Relaxed surfaces of V2TaO9TiI (P4/n)

Miller indices refer to the conventional cell with roughly a = 6.6 Å, c = 10.0 Å. A slab's termination, or an adsorbate's site, needn't be the most stable one. Unless it was free, the lattice is the bulk crystal's, which may come from another functional.

A (001) slab (2 I, 18 O, 2 Ta, 2 Ti and 4 V atoms), relaxed in r2SCAN+rVV10:
28
Lattice="6.6164 0 0 0 6.6164 0 0 0 26.5486" pbc="T T F"
I 4.962 4.962 7.439
Ti 4.962 4.962 10.035
O 5.141 0.284 10.186
O 4.784 3.025 10.186
O 0.284 4.784 10.186
O 3.025 5.141 10.186
V 4.962 1.654 11.145
V 1.654 4.962 11.145
O 3.537 1.462 12.115
O 6.387 1.846 12.115
O 1.846 3.537 12.115
O 4.962 4.962 12.143
O 1.462 6.387 12.115
Ta 1.654 1.654 12.629
Ta 4.962 4.962 13.919
O 5.155 0.229 14.433
O 1.654 1.654 14.406
O 4.77 3.079 14.433
O 0.229 4.77 14.433
O 3.079 5.155 14.433
V 4.962 1.654 15.404
V 1.654 4.962 15.404
O 3.592 1.475 16.362
O 6.333 1.833 16.362
O 1.833 3.592 16.362
O 1.475 6.333 16.362
Ti 1.654 1.654 16.513
I 1.654 1.654 19.11

A (001) slab with H added as an adsorbate (1 H, 2 I, 18 O, 2 Ta, 2 Ti and 4 V atoms, net moment 1 μB), relaxed in r2SCAN+rVV10 with the first 14 atoms held:
29
Lattice="6.6164 0 0 0 6.6164 0 0 0 26.5486" pbc="T T F"
I 4.962 4.962 6.189
Ti 4.962 4.962 8.785
O 5.141 0.284 8.936
O 4.784 3.025 8.936
O 0.284 4.784 8.936
O 3.025 5.141 8.936
V 4.962 1.654 9.895
V 1.654 4.962 9.895
O 3.537 1.462 10.865
O 6.387 1.846 10.865
O 1.846 3.537 10.865
O 4.962 4.962 10.893
O 1.462 6.387 10.865
Ta 1.654 1.654 11.379
Ta 4.963 5.032 12.668
O 5.225 0.319 13.152
O 1.65 1.582 13.164
O 4.693 3.16 13.187
O 0.192 4.804 13.215
O 3.124 5.36 13.197
V 4.973 1.725 14.136
V 1.666 5.072 14.076
O 1.949 3.647 15.047
O 3.613 1.467 15.097
O 6.351 1.966 15.074
Ti 1.695 1.88 15.235
O 1.409 6.376 15.347
H 1.395 6.105 16.278
I 1.655 1.797 17.889

A (001) slab (2 I, 18 O, 2 Ta, 2 Ti and 4 V atoms), relaxed in HSE06+D4 with the first 14 atoms held:
28
Lattice="6.6164 0 0 0 6.6164 0 0 0 26.5486" pbc="T T F"
I 4.962 4.962 6.189
Ti 4.962 4.962 8.785
O 5.141 0.284 8.936
O 4.784 3.025 8.936
O 0.284 4.784 8.936
O 3.025 5.141 8.936
V 4.962 1.654 9.895
V 1.654 4.962 9.895
O 3.537 1.462 10.865
O 6.387 1.846 10.865
O 1.846 3.537 10.865
O 4.962 4.962 10.893
O 1.462 6.387 10.865
Ta 1.654 1.654 11.379
Ta 4.962 4.962 12.666
O 1.654 1.654 13.147
O 5.084 0.227 13.195
O 4.84 3.081 13.195
O 0.227 4.84 13.195
O 3.081 5.084 13.195
V 4.962 1.654 14.153
V 1.654 4.962 14.153
O 3.594 1.544 15.098
O 6.331 1.764 15.098
O 1.764 3.594 15.098
O 1.544 6.331 15.098
Ti 1.654 1.654 15.241
I 1.654 1.654 17.821

A (001) slab with H added as an adsorbate (1 H, 2 I, 18 O, 2 Ta, 2 Ti and 4 V atoms, net moment 1 μB), relaxed in HSE06+D4 with the first 14 atoms held:
29
Lattice="6.6164 0 0 0 6.6164 0 0 0 26.5486" pbc="T T F"
I 4.962 4.962 6.189
Ti 4.962 4.962 8.785
O 5.141 0.284 8.936
O 4.784 3.025 8.936
O 0.284 4.784 8.936
O 3.025 5.141 8.936
V 4.962 1.654 9.895
V 1.654 4.962 9.895
O 3.537 1.462 10.865
O 6.387 1.846 10.865
O 1.846 3.537 10.865
O 4.962 4.962 10.893
O 1.462 6.387 10.865
Ta 1.654 1.654 11.379
Ta 4.963 5.024 12.665
O 5.154 0.311 13.158
O 1.651 1.589 13.155
O 4.774 3.149 13.194
O 0.185 4.87 13.229
O 3.131 5.27 13.218
V 4.971 1.714 14.137
V 1.662 5.064 14.082
O 3.608 1.527 15.078
O 6.344 1.878 15.071
O 1.858 3.627 15.095
Ti 1.68 1.883 15.233
O 1.484 6.371 15.351
H 1.504 6.105 16.279
I 1.667 1.754 17.874
